Relaxed structures from a DFT study of S on N's site in AlN (P63mc)

They can include metastable forms and reference structures, such as a clean host or a free molecule. Learned potentials proposed many of the starting structures, and made any amorphous part.

A periodic cell (Al150N149S, charge +1), relaxed in HSE06:
300
Lattice="15.5237 0 0 -7.7618 13.4439 0 0 0 14.9044" pbc="T T T"
Al -0.003 1.791 -0.001
Al 9.316 1.791 -0.001
Al -1.556 4.48 -0.001
Al 10.869 4.48 -0.001
Al 3.104 12.551 -0.001
Al 6.209 12.551 -0.001
N 4.656 4.438 1.83
N 3.066 7.192 1.83
N 6.247 7.192 1.83
N -0.001 1.793 1.897
N 3.102 1.785 1.893
N 6.21 1.785 1.893
N 9.314 1.793 1.897
N 12.418 1.793 1.896
N -1.553 4.481 1.897
N 1.556 4.484 1.898
N 7.756 4.484 1.898
N 10.865 4.481 1.897
N -3.106 7.172 1.893
N -0.008 7.173 1.893
N 9.321 7.173 1.893
N -4.656 9.86 1.896
N -1.555 9.86 1.896
N 1.546 9.864 1.893
N 4.656 9.854 1.898
N 7.767 9.864 1.893
N -6.208 12.547 1.893
N -3.106 12.546 1.896
N -0.003 12.547 1.893
N 3.105 12.548 1.897
N 6.208 12.548 1.897
Al 4.656 6.274 2.062
Al 1.547 0.892 2.477
Al 4.656 0.891 2.478
Al 7.765 0.892 2.477
Al 10.868 0.897 2.481
Al 13.969 0.897 2.481
Al -0.002 3.584 2.482
Al 3.102 3.573 2.469
Al 6.211 3.573 2.469
Al 9.315 3.584 2.482
Al 12.418 3.583 2.481
Al -1.559 6.273 2.477
Al 1.54 6.278 2.469
Al 7.772 6.278 2.469
Al 10.872 6.273 2.477
Al -3.106 8.963 2.48
Al -0.006 8.966 2.478
Al 3.095 8.97 2.469
Al 6.218 8.971 2.469
Al 9.318 8.966 2.478
Al -4.658 11.651 2.48
Al -1.553 11.651 2.48
Al 1.55 11.658 2.477
Al 4.656 11.653 2.482
Al 7.763 11.658 2.477
S 4.656 6.274 4.323
N 1.538 0.884 4.375
N 4.656 0.891 4.383
N 7.775 0.884 4.375
N 10.869 0.898 4.379
N 13.968 0.898 4.379
N 3.081 3.537 4.379
N 6.232 3.537 4.379
N -0.001 3.585 4.382
N 9.314 3.585 4.382
N 12.418 3.582 4.379
N -1.571 6.268 4.375
N 1.498 6.278 4.379
N 7.815 6.278 4.379
N 10.884 6.268 4.375
N -3.106 8.962 4.38
N -0.006 8.966 4.383
N 3.074 9.007 4.379
N 6.239 9.007 4.379
N 9.318 8.966 4.383
N -4.658 11.652 4.38
N -1.553 11.652 4.38
N 1.548 11.67 4.375
N 4.656 11.652 4.382
N 7.765 11.67 4.375
Al 3.08 1.746 4.968
Al 6.233 1.746 4.968
Al -0.006 1.79 4.965
Al 9.319 1.79 4.965
Al 12.418 1.793 4.966
Al -1.558 4.478 4.965
Al 1.544 4.477 4.975
Al 7.769 4.477 4.975
Al 10.871 4.478 4.965
Al -3.106 7.171 4.967
Al -0.053 7.173 4.969
Al 9.366 7.173 4.968
Al -4.651 9.863 4.967
Al -1.56 9.863 4.967
Al 1.523 9.903 4.969
Al 4.656 9.868 4.975
Al 7.79 9.903 4.969
Al -6.209 12.547 4.967
Al -3.106 12.54 4.967
Al -0.002 12.547 4.967
Al 3.105 12.554 4.965
Al 6.208 12.554 4.965
Al 4.656 4.197 5.073
Al 2.858 7.312 5.073
Al 6.455 7.312 5.073
N 0 1.792 6.863
N 3.102 1.788 6.867
N 6.211 1.788 6.867
N 9.313 1.792 6.863
N 12.418 1.793 6.864
N -1.554 4.482 6.863
N 1.554 4.483 6.873
N 4.656 4.451 6.911
N 7.758 4.483 6.873
N 10.866 4.482 6.863
N -3.106 7.172 6.865
N -0.006 7.17 6.867
N 3.077 7.186 6.911
N 6.235 7.186 6.911
N 9.318 7.17 6.867
N -4.657 9.86 6.864
N -1.555 9.86 6.864
N 1.549 9.863 6.867
N 4.656 9.856 6.873
N 7.764 9.863 6.867
N -6.209 12.547 6.865
N -3.106 12.546 6.864
N -0.002 12.547 6.865
N 3.103 12.548 6.863
N 6.21 12.548 6.863
Al 1.546 0.892 7.456
Al 4.656 0.89 7.455
Al 7.766 0.892 7.456
Al 10.867 0.897 7.452
Al 13.969 0.897 7.452
Al -0.007 3.581 7.452
Al 3.084 3.569 7.488
Al 6.228 3.569 7.488
Al 9.32 3.581 7.452
Al 12.418 3.584 7.452
Al -1.56 6.272 7.456
Al 1.527 6.265 7.488
Al 4.656 6.274 7.455
Al 7.785 6.265 7.488
Al 10.873 6.272 7.456
Al -3.106 8.963 7.453
Al -0.006 8.966 7.455
Al 3.099 8.988 7.488
Al 6.213 8.988 7.488
Al 9.319 8.966 7.455
Al -4.657 11.651 7.453
Al -1.554 11.651 7.453
Al 1.55 11.659 7.456
Al 4.656 11.659 7.452
Al 7.762 11.658 7.456
N 4.656 0.895 9.35
N 10.866 0.897 9.348
N 13.97 0.897 9.348
N -0.003 3.584 9.348
N 9.316 3.584 9.348
N 12.418 3.585 9.348
N -3.106 8.962 9.349
N -0.002 8.963 9.35
N 9.314 8.963 9.35
N -4.658 11.652 9.349
N -1.553 11.652 9.349
N 4.656 11.655 9.348
N 1.55 0.896 9.35
N 7.763 0.896 9.35
N 3.1 3.582 9.372
N 6.213 3.582 9.372
N -1.555 6.273 9.35
N 1.547 6.272 9.372
N 4.656 6.274 9.351
N 7.766 6.272 9.372
N 10.867 6.273 9.35
N 3.103 8.968 9.372
N 6.209 8.968 9.372
N 1.552 11.653 9.35
N 7.761 11.653 9.35
Al -0.003 1.791 9.937
Al 3.103 1.783 9.943
Al 6.21 1.783 9.943
Al 9.316 1.791 9.937
Al 12.418 1.793 9.936
Al -1.556 4.48 9.937
Al 1.542 4.476 9.947
Al 4.656 4.481 9.947
Al 7.771 4.476 9.947
Al 10.868 4.48 9.937
Al -3.106 7.171 9.938
Al -0.01 7.174 9.943
Al 3.103 7.171 9.947
Al 6.209 7.171 9.947
Al 9.323 7.174 9.943
Al -4.656 9.86 9.937
Al -1.555 9.86 9.937
Al 1.544 9.865 9.943
Al 4.656 9.87 9.947
Al 7.769 9.865 9.943
Al -6.209 12.547 9.938
Al -3.106 12.545 9.937
Al -0.002 12.547 9.938
Al 3.104 12.551 9.937
Al 6.209 12.551 9.937
N -0.002 1.792 11.834
N 3.104 1.785 11.834
N 6.209 1.785 11.834
N 9.314 1.792 11.834
N 12.418 1.793 11.833
N -1.554 4.481 11.834
N 1.545 4.478 11.835
N 4.656 4.483 11.85
N 7.768 4.478 11.835
N 10.867 4.481 11.834
N -3.106 7.171 11.833
N -0.007 7.174 11.834
N 9.32 7.174 11.834
N -4.656 9.86 11.833
N -1.555 9.86 11.833
N 1.545 9.863 11.834
N 4.656 9.867 11.835
N 7.767 9.863 11.834
N -6.21 12.547 11.833
N -3.106 12.546 11.833
N -0.002 12.547 11.833
N 3.104 12.549 11.834
N 6.209 12.549 11.834
N 3.106 7.169 11.85
N 6.207 7.169 11.85
Al 1.549 0.894 12.42
Al 4.656 0.891 12.421
Al 7.764 0.894 12.42
Al 10.867 0.897 12.42
Al 13.97 0.897 12.42
Al -0.007 3.582 12.423
Al 3.094 3.576 12.408
Al 6.219 3.576 12.408
Al 9.319 3.582 12.423
Al 12.418 3.584 12.42
Al -1.557 6.273 12.42
Al 1.538 6.27 12.408
Al 4.656 6.274 12.434
Al 7.774 6.27 12.408
Al 10.87 6.273 12.42
Al -3.106 8.963 12.419
Al -0.005 8.965 12.421
Al 3.101 8.976 12.408
Al 6.212 8.976 12.408
Al 9.318 8.965 12.421
Al -4.657 11.651 12.419
Al -1.554 11.651 12.419
Al 1.551 11.656 12.42
Al 4.656 11.658 12.423
Al 7.762 11.656 12.42
N 1.548 0.894 14.317
N 4.656 0.894 14.317
N 7.765 0.894 14.317
N 10.867 0.897 14.317
N 13.97 0.897 14.317
N -0.004 3.583 14.32
N 3.089 3.572 14.3
N 6.224 3.572 14.3
N 9.317 3.583 14.32
N 12.418 3.584 14.317
N -1.557 6.272 14.317
N 1.533 6.267 14.3
N 7.78 6.267 14.3
N 10.87 6.272 14.317
N -3.106 8.963 14.316
N -0.002 8.964 14.317
N 3.1 8.982 14.3
N 6.212 8.982 14.3
N 9.315 8.964 14.317
N -4.658 11.651 14.316
N -1.553 11.651 14.316
N 1.551 11.656 14.317
N 4.656 11.655 14.32
N 7.761 11.656 14.317
N 4.656 6.274 14.366
Al 4.656 4.428 14.842
Al 3.058 7.197 14.842
Al 6.255 7.197 14.842
Al 3.099 1.782 14.898
Al 6.213 1.782 14.898
Al 12.418 1.793 14.902
Al 1.546 4.478 14.897
Al 7.766 4.478 14.897
Al -3.106 7.172 14.901
Al -0.012 7.172 14.898
Al 9.325 7.172 14.898
Al -4.656 9.86 14.902
Al -1.555 9.86 14.902
Al 1.545 9.868 14.898
Al 4.656 9.865 14.897
Al 7.768 9.868 14.898
Al -6.209 12.547 14.901
Al -3.106 12.545 14.902
Al -0.002 12.547 14.901

A periodic cell (Al150N149S, net moment 1 μB), relaxed in HSE06:
300
Lattice="15.5237 0 0 -7.7618 13.4439 0 0 0 14.9044" pbc="T T T"
Al -0.003 1.794 -0.001
Al -1.553 4.479 -0.001
Al 4.658 4.484 0
Al 7.764 4.481 0.004
Al 10.865 4.478 0.001
Al -3.109 7.161 -0.001
Al 3.107 7.17 0
Al 6.209 7.17 0.004
Al 9.311 7.168 0.005
Al 4.657 9.862 0.004
Al 7.758 9.858 0.005
Al -6.221 12.549 -0.001
Al 6.205 12.549 0.001
N -1.554 9.823 1.839
N -3.137 12.565 1.839
N 0.035 12.568 1.812
N 0.001 1.795 1.896
N 3.097 1.798 1.892
N 6.195 1.795 1.872
N 9.32 1.794 1.873
N 12.435 1.802 1.872
N -1.551 4.482 1.896
N 1.551 4.481 1.893
N 4.656 4.483 1.897
N 7.765 4.476 1.902
N 10.865 4.476 1.898
N -3.108 7.163 1.898
N 0 7.162 1.892
N 3.106 7.169 1.897
N 6.21 7.171 1.901
N 9.313 7.17 1.902
N 1.547 9.846 1.872
N -4.655 9.861 1.901
N 4.654 9.865 1.902
N 7.76 9.859 1.902
N -6.218 12.549 1.898
N 6.203 12.55 1.898
N 3.109 12.553 1.873
Al -1.543 11.657 2.125
Al 1.548 0.9 2.482
Al 4.65 0.906 2.47
Al 7.759 0.909 2.454
Al 10.882 0.906 2.459
Al 13.97 0.899 2.481
Al 0 3.585 2.482
Al 3.103 3.591 2.479
Al 6.209 3.583 2.484
Al 9.316 3.57 2.5
Al 12.42 3.583 2.481
Al -1.552 6.269 2.482
Al 1.556 6.271 2.479
Al 4.658 6.275 2.485
Al 7.76 6.269 2.488
Al 10.861 6.264 2.483
Al -3.106 8.954 2.474
Al 0.004 8.953 2.47
Al 3.102 8.964 2.484
Al 6.204 8.965 2.488
Al 9.311 8.961 2.487
Al 1.561 11.644 2.454
Al -4.666 11.656 2.474
Al 4.644 11.662 2.5
Al 7.75 11.652 2.483
N 10.938 0.938 4.329
N 7.733 0.98 4.322
N 1.61 11.586 4.322
N 1.548 0.899 4.385
N 4.614 0.941 4.377
N 13.988 0.9 4.38
N 0.003 3.587 4.382
N 3.099 3.603 4.378
N 6.199 3.596 4.382
N 9.321 3.563 4.396
N 12.43 3.598 4.38
N -1.552 6.269 4.385
N 1.565 6.261 4.378
N 4.659 6.276 4.382
N 7.76 6.269 4.384
N 10.852 6.257 4.38
N -3.126 8.921 4.381
N 0.016 8.904 4.377
N 3.108 8.949 4.382
N 6.204 8.964 4.384
N 9.312 8.962 4.386
N 7.739 11.648 4.38
N -4.704 11.655 4.381
S -1.469 11.7 4.374
N 4.641 11.669 4.396
Al 9.347 1.73 4.999
Al -0.002 1.797 4.97
Al 3.076 1.833 4.971
Al 6.201 1.804 4.964
Al 12.443 1.807 4.96
Al -1.55 4.478 4.97
Al 1.552 4.482 4.969
Al 4.657 4.489 4.968
Al 7.77 4.466 4.967
Al 10.861 4.463 4.97
Al -3.128 7.126 4.969
Al 0.021 7.125 4.971
Al 3.111 7.167 4.968
Al 6.209 7.17 4.967
Al 9.308 7.164 4.968
Al 1.558 9.847 4.964
Al -4.665 9.855 4.976
Al 4.648 9.874 4.967
Al 7.753 9.857 4.968
Al -6.26 12.551 4.97
Al 3.066 12.608 4.999
Al 6.19 12.553 4.97
Al -1.548 9.605 5.064
Al -3.323 12.679 5.064
Al 0.421 12.791 5.13
N 0.001 1.795 6.868
N 3.101 1.798 6.871
N 6.21 1.79 6.871
N 9.321 1.826 6.916
N 12.423 1.795 6.864
N -1.55 4.482 6.868
N 1.552 4.482 6.867
N 4.655 4.483 6.867
N 7.761 4.487 6.868
N 10.872 4.488 6.87
N -3.107 7.166 6.868
N 0.003 7.165 6.871
N 3.104 7.169 6.867
N 6.209 7.17 6.866
N 9.314 7.171 6.867
N -1.557 9.823 6.912
N -4.657 9.86 6.875
N 1.55 9.861 6.871
N 4.661 9.856 6.868
N 7.762 9.859 6.867
N -6.214 12.549 6.868
N 3.137 12.538 6.916
N 6.217 12.55 6.87
N -3.139 12.562 6.912
N 0.005 12.551 6.961
Al 1.548 0.899 7.456
Al 4.657 0.919 7.483
Al 7.775 0.917 7.491
Al 10.866 0.896 7.459
Al 13.969 0.897 7.453
Al 0 3.586 7.455
Al 3.104 3.592 7.457
Al 6.212 3.589 7.45
Al 9.317 3.605 7.465
Al 12.418 3.584 7.453
Al -1.552 6.27 7.456
Al 1.558 6.271 7.457
Al 4.659 6.275 7.453
Al 7.759 6.275 7.451
Al 10.863 6.271 7.456
Al -3.123 8.946 7.486
Al 0.019 8.952 7.483
Al 3.109 8.964 7.45
Al 6.209 8.96 7.451
Al 9.308 8.959 7.455
Al -4.682 11.644 7.486
Al -1.559 11.648 7.458
Al 4.676 11.645 7.465
Al 1.576 11.653 7.491
Al 7.757 11.651 7.456
N 6.209 3.59 9.349
N 3.109 8.96 9.349
N 1.552 0.896 9.352
N 4.655 0.902 9.37
N 7.76 0.907 9.381
N 10.872 0.9 9.36
N 13.974 0.897 9.351
N 0.001 3.586 9.351
N 3.104 3.588 9.352
N 9.315 3.601 9.363
N 12.42 3.588 9.351
N -1.553 6.274 9.352
N 1.554 6.273 9.352
N 4.658 6.275 9.35
N 7.761 6.278 9.35
N 10.866 6.277 9.353
N -3.112 8.958 9.372
N 0.003 8.959 9.37
N 6.212 8.96 9.35
N 9.311 8.961 9.352
N -4.666 11.648 9.372
N -1.564 11.645 9.361
N 1.56 11.645 9.381
N 4.671 11.645 9.363
N 7.764 11.65 9.353
Al -0.001 1.794 9.937
Al 3.098 1.798 9.941
Al 6.209 1.805 9.946
Al 9.323 1.804 9.935
Al 12.422 1.795 9.937
Al -1.552 4.48 9.937
Al 1.552 4.482 9.939
Al 4.657 4.485 9.936
Al 7.761 4.488 9.939
Al 10.869 4.485 9.94
Al -3.107 7.162 9.944
Al 0.001 7.162 9.941
Al 3.107 7.169 9.936
Al 6.21 7.171 9.938
Al 9.312 7.169 9.939
Al -4.667 9.854 9.948
Al -1.555 9.856 9.946
Al 1.562 9.853 9.946
Al 4.662 9.855 9.939
Al 7.759 9.858 9.939
Al -3.109 12.547 9.946
Al -0.002 12.547 9.933
Al 6.214 12.548 9.94
Al -6.218 12.551 9.944
Al 3.118 12.55 9.935
N 0.001 1.795 11.832
N 3.097 1.797 11.833
N 6.205 1.803 11.834
N 9.321 1.8 11.829
N 12.425 1.796 11.833
N -1.551 4.482 11.832
N 1.552 4.482 11.834
N 4.655 4.484 11.833
N 7.76 4.486 11.835
N 10.869 4.485 11.835
N -3.106 7.164 11.837
N 0 7.162 11.833
N 3.106 7.168 11.833
N 6.21 7.171 11.836
N 9.313 7.17 11.837
N -4.664 9.855 11.838
N -1.555 9.857 11.846
N 1.558 9.851 11.834
N 4.66 9.856 11.835
N 7.761 9.859 11.837
N -3.108 12.547 11.846
N -0.004 12.546 11.839
N 6.213 12.549 11.835
N -6.216 12.551 11.837
N 3.114 12.55 11.829
Al 1.548 0.899 12.422
Al 4.652 0.908 12.407
Al 7.764 0.908 12.397
Al 10.871 0.899 12.411
Al 13.973 0.897 12.418
Al 0 3.585 12.419
Al 3.104 3.589 12.42
Al 6.209 3.594 12.421
Al 9.315 3.59 12.416
Al 12.42 3.587 12.418
Al -1.553 6.27 12.422
Al 1.555 6.272 12.42
Al 4.658 6.275 12.422
Al 7.76 6.274 12.425
Al 10.864 6.272 12.425
Al -3.114 8.955 12.413
Al 0.007 8.954 12.407
Al 3.112 8.959 12.421
Al 6.209 8.962 12.425
Al 9.308 8.96 12.427
Al -4.669 11.648 12.413
Al 1.564 11.648 12.397
Al -1.553 11.651 12.422
Al 4.662 11.65 12.416
Al 7.758 11.651 12.425
N 1.55 0.897 14.318
N 4.649 0.911 14.296
N 7.763 0.915 14.287
N 10.871 0.899 14.305
N 13.975 0.895 14.312
N 0 3.585 14.316
N 3.104 3.59 14.316
N 6.209 3.593 14.315
N 9.314 3.592 14.31
N 12.419 3.59 14.312
N -1.553 6.273 14.318
N 1.556 6.272 14.316
N 4.658 6.275 14.318
N 7.76 6.274 14.322
N 10.862 6.272 14.321
N 0.008 8.949 14.296
N -3.12 8.951 14.305
N 3.111 8.959 14.315
N 6.209 8.962 14.322
N 9.31 8.961 14.324
N -4.675 11.645 14.305
N -1.556 11.65 14.343
N 1.569 11.644 14.287
N 4.662 11.649 14.31
N 7.757 11.65 14.321
Al -1.553 9.818 14.849
Al -3.141 12.569 14.849
Al 0.038 12.57 14.835
Al 3.099 1.8 14.9
Al 6.206 1.799 14.885
Al 9.32 1.8 14.889
Al 12.424 1.796 14.89
Al 1.551 4.481 14.902
Al 0.003 7.162 14.9
Al -4.663 9.856 14.902
Al 1.556 9.853 14.885
Al 3.113 12.55 14.889

A periodic cell (Al150N149S, charge +1), relaxed in DD-r2SCAN (23.6% exact exchange):
300
Lattice="15.468 0 0 -7.734 13.3956 0 0 0 14.8518" pbc="T T T"
Al -0.003 1.784 -0.001
Al 9.283 1.784 -0.001
Al 12.374 1.786 -0.001
Al -1.55 4.464 -0.001
Al 10.83 4.464 -0.001
Al -4.639 9.825 -0.001
Al -1.55 9.825 -0.001
Al -3.094 12.5 -0.001
Al 3.093 12.506 -0.001
Al 6.187 12.506 -0.001
N 4.64 4.421 1.824
N 3.055 7.166 1.824
N 6.225 7.166 1.824
N -0.001 1.787 1.891
N 3.091 1.778 1.887
N 6.188 1.778 1.887
N 9.28 1.787 1.891
N 12.374 1.786 1.889
N -1.547 4.465 1.891
N 1.551 4.468 1.892
N 7.729 4.468 1.892
N 10.827 4.465 1.891
N -3.094 7.147 1.887
N -0.008 7.147 1.887
N 9.288 7.147 1.887
N -4.639 9.825 1.89
N -1.549 9.825 1.89
N 1.54 9.829 1.887
N 4.64 9.818 1.892
N 7.739 9.829 1.887
N -6.186 12.502 1.887
N -3.094 12.5 1.89
N -0.003 12.502 1.887
N 3.094 12.503 1.891
N 6.186 12.503 1.891
Al 4.64 6.251 2.052
Al 1.542 0.888 2.469
Al 4.64 0.887 2.47
Al 7.738 0.888 2.469
Al 10.829 0.894 2.473
Al 13.919 0.894 2.473
Al -0.002 3.571 2.474
Al 3.091 3.56 2.461
Al 6.189 3.56 2.461
Al 9.282 3.571 2.474
Al 12.374 3.57 2.473
Al -1.554 6.25 2.469
Al 10.833 6.25 2.469
Al 1.535 6.256 2.461
Al 7.745 6.256 2.461
Al -3.094 8.931 2.472
Al -0.006 8.933 2.47
Al 3.083 8.938 2.461
Al 6.196 8.938 2.461
Al 9.285 8.933 2.47
Al -4.641 11.609 2.472
Al -1.548 11.609 2.472
Al 1.544 11.616 2.469
Al 4.64 11.612 2.474
Al 7.735 11.616 2.469
S 4.64 6.251 4.306
N 1.533 0.881 4.361
N 4.64 0.887 4.368
N 7.747 0.881 4.361
N 10.83 0.895 4.365
N 13.918 0.895 4.365
N 3.071 3.524 4.365
N 6.209 3.524 4.365
N -0.001 3.572 4.367
N 9.281 3.572 4.367
N 12.374 3.569 4.365
N -1.565 6.246 4.361
N 10.844 6.246 4.361
N 1.493 6.256 4.365
N 7.786 6.256 4.365
N -3.094 8.93 4.365
N -0.006 8.933 4.368
N 9.285 8.933 4.368
N 3.062 8.974 4.365
N 6.217 8.974 4.365
N -4.642 11.61 4.365
N -1.547 11.61 4.365
N 1.542 11.628 4.361
N 4.64 11.61 4.367
N 7.737 11.628 4.361
Al -0.006 1.784 4.949
Al 9.286 1.784 4.949
Al 12.374 1.786 4.95
Al -1.552 4.461 4.949
Al 10.832 4.461 4.949
Al 3.094 12.509 4.949
Al 6.186 12.509 4.949
Al 3.069 1.739 4.952
Al 6.21 1.739 4.952
Al 1.538 4.461 4.958
Al 7.741 4.461 4.958
Al -3.094 7.146 4.951
Al -0.053 7.147 4.952
Al 9.333 7.147 4.952
Al -4.634 9.828 4.951
Al -1.554 9.828 4.951
Al 4.64 9.833 4.958
Al 1.517 9.868 4.952
Al 7.762 9.868 4.952
Al -6.187 12.502 4.951
Al -3.094 12.495 4.951
Al -0.002 12.502 4.951
Al 4.64 4.183 5.055
Al 2.849 7.285 5.055
Al 6.431 7.285 5.055
N 0 1.785 6.84
N 3.091 1.782 6.844
N 6.189 1.782 6.844
N 9.28 1.785 6.84
N 12.374 1.786 6.841
N -1.548 4.466 6.84
N 1.549 4.467 6.85
N 7.731 4.467 6.85
N 10.827 4.466 6.84
N -3.094 7.146 6.841
N -0.006 7.145 6.844
N 9.285 7.145 6.844
N -4.64 9.824 6.841
N -1.549 9.824 6.841
N 1.543 9.828 6.844
N 4.64 9.821 6.85
N 7.736 9.828 6.844
N -6.187 12.502 6.841
N -3.094 12.501 6.841
N -0.002 12.502 6.841
N 3.092 12.503 6.84
N 6.187 12.503 6.84
N 4.64 4.435 6.887
N 3.066 7.16 6.887
N 6.213 7.16 6.887
Al 1.541 0.888 7.431
Al 4.64 0.887 7.43
Al 7.739 0.888 7.431
Al 10.828 0.894 7.426
Al 13.919 0.894 7.426
Al -0.007 3.568 7.427
Al 9.287 3.568 7.427
Al 12.374 3.571 7.426
Al -1.554 6.249 7.431
Al 10.834 6.249 7.431
Al 4.64 6.251 7.43
Al -3.094 8.931 7.428
Al -0.006 8.934 7.43
Al 9.286 8.934 7.43
Al -4.64 11.609 7.428
Al -1.548 11.609 7.428
Al 1.545 11.617 7.431
Al 4.64 11.617 7.427
Al 7.735 11.617 7.431
Al 3.073 3.556 7.462
Al 6.206 3.556 7.462
Al 1.522 6.243 7.462
Al 7.757 6.243 7.462
Al 3.088 8.956 7.462
Al 6.191 8.956 7.462
N 1.545 0.892 9.318
N 4.64 0.892 9.318
N 7.735 0.892 9.318
N 10.827 0.893 9.316
N 13.92 0.893 9.316
N -0.003 3.571 9.316
N 3.089 3.569 9.339
N 6.191 3.569 9.339
N 9.283 3.571 9.316
N 12.374 3.572 9.316
N 1.541 6.249 9.339
N 7.738 6.249 9.339
N -1.549 6.25 9.318
N 4.64 6.251 9.319
N 10.828 6.25 9.318
N -3.094 8.93 9.317
N -0.002 8.931 9.318
N 3.092 8.936 9.339
N 6.187 8.936 9.339
N 9.281 8.931 9.318
N -4.641 11.61 9.317
N -1.547 11.61 9.317
N 1.546 11.611 9.318
N 4.64 11.613 9.316
N 7.733 11.611 9.318
Al -0.003 1.785 9.903
Al 3.092 1.776 9.908
Al 6.188 1.776 9.908
Al 9.282 1.785 9.903
Al 12.374 1.786 9.901
Al -1.55 4.464 9.903
Al 1.536 4.46 9.913
Al 4.64 4.464 9.913
Al 7.743 4.46 9.913
Al 10.829 4.464 9.903
Al -3.094 7.145 9.904
Al -0.01 7.148 9.908
Al 3.092 7.145 9.913
Al 6.187 7.145 9.913
Al 9.289 7.148 9.908
Al -4.639 9.825 9.903
Al -1.55 9.825 9.903
Al 1.538 9.83 9.908
Al 4.64 9.835 9.913
Al 7.741 9.83 9.908
Al -6.187 12.502 9.904
Al -3.094 12.5 9.903
Al -0.001 12.502 9.904
Al 3.093 12.505 9.903
Al 6.187 12.505 9.903
N -0.001 1.785 11.793
N 3.093 1.779 11.793
N 6.187 1.779 11.793
N 9.281 1.785 11.793
N 12.374 1.786 11.792
N -1.548 4.465 11.793
N 1.539 4.461 11.794
N 4.64 4.467 11.809
N 7.74 4.461 11.794
N 10.828 4.465 11.793
N -3.094 7.145 11.792
N -0.007 7.148 11.793
N 3.095 7.143 11.809
N 6.185 7.143 11.809
N 9.287 7.148 11.793
N -4.64 9.824 11.792
N -1.549 9.824 11.792
N 1.54 9.827 11.793
N 4.64 9.831 11.794
N 7.74 9.827 11.793
N -6.187 12.502 11.792
N -3.094 12.501 11.792
N -0.001 12.502 11.792
N 3.093 12.504 11.793
N 6.187 12.504 11.793
Al 1.543 0.89 12.377
Al 4.64 0.888 12.378
Al 7.736 0.89 12.377
Al 10.828 0.894 12.377
Al 13.919 0.894 12.377
Al -0.007 3.569 12.38
Al 3.083 3.563 12.365
Al 6.197 3.563 12.365
Al 9.286 3.569 12.38
Al 12.374 3.571 12.377
Al 1.533 6.247 12.365
Al 7.747 6.247 12.365
Al -1.551 6.25 12.377
Al 4.64 6.251 12.391
Al 10.831 6.25 12.377
Al -3.094 8.931 12.376
Al -0.005 8.933 12.378
Al 3.09 8.944 12.365
Al 6.189 8.944 12.365
Al 9.285 8.933 12.378
Al -4.64 11.609 12.376
Al -1.548 11.609 12.376
Al 1.545 11.614 12.377
Al 4.64 11.617 12.38
Al 7.734 11.614 12.377
N 1.542 0.89 14.267
N 4.64 0.891 14.267
N 7.737 0.89 14.267
N 10.828 0.894 14.267
N 13.92 0.894 14.267
N -0.004 3.57 14.27
N 3.078 3.559 14.25
N 6.202 3.559 14.25
N 9.284 3.57 14.27
N 12.374 3.571 14.267
N -1.552 6.249 14.267
N 1.527 6.245 14.25
N 7.752 6.245 14.25
N 10.831 6.249 14.267
N 4.64 6.251 14.317
N -3.094 8.931 14.267
N -0.002 8.931 14.267
N 9.282 8.931 14.267
N 3.089 8.95 14.25
N 6.19 8.95 14.25
N -4.641 11.609 14.267
N -1.548 11.609 14.267
N 1.546 11.614 14.267
N 4.64 11.614 14.27
N 7.734 11.614 14.267
Al 3.088 1.775 14.847
Al 6.191 1.775 14.847
Al 4.64 4.412 14.791
Al 1.541 4.462 14.845
Al 7.739 4.462 14.845
Al -3.094 7.146 14.849
Al -0.012 7.146 14.847
Al 9.292 7.146 14.847
Al 3.047 7.171 14.791
Al 6.233 7.171 14.791
Al 1.539 9.833 14.847
Al 4.64 9.83 14.845
Al 7.74 9.833 14.847
Al -6.187 12.502 14.849
Al -0.002 12.502 14.849
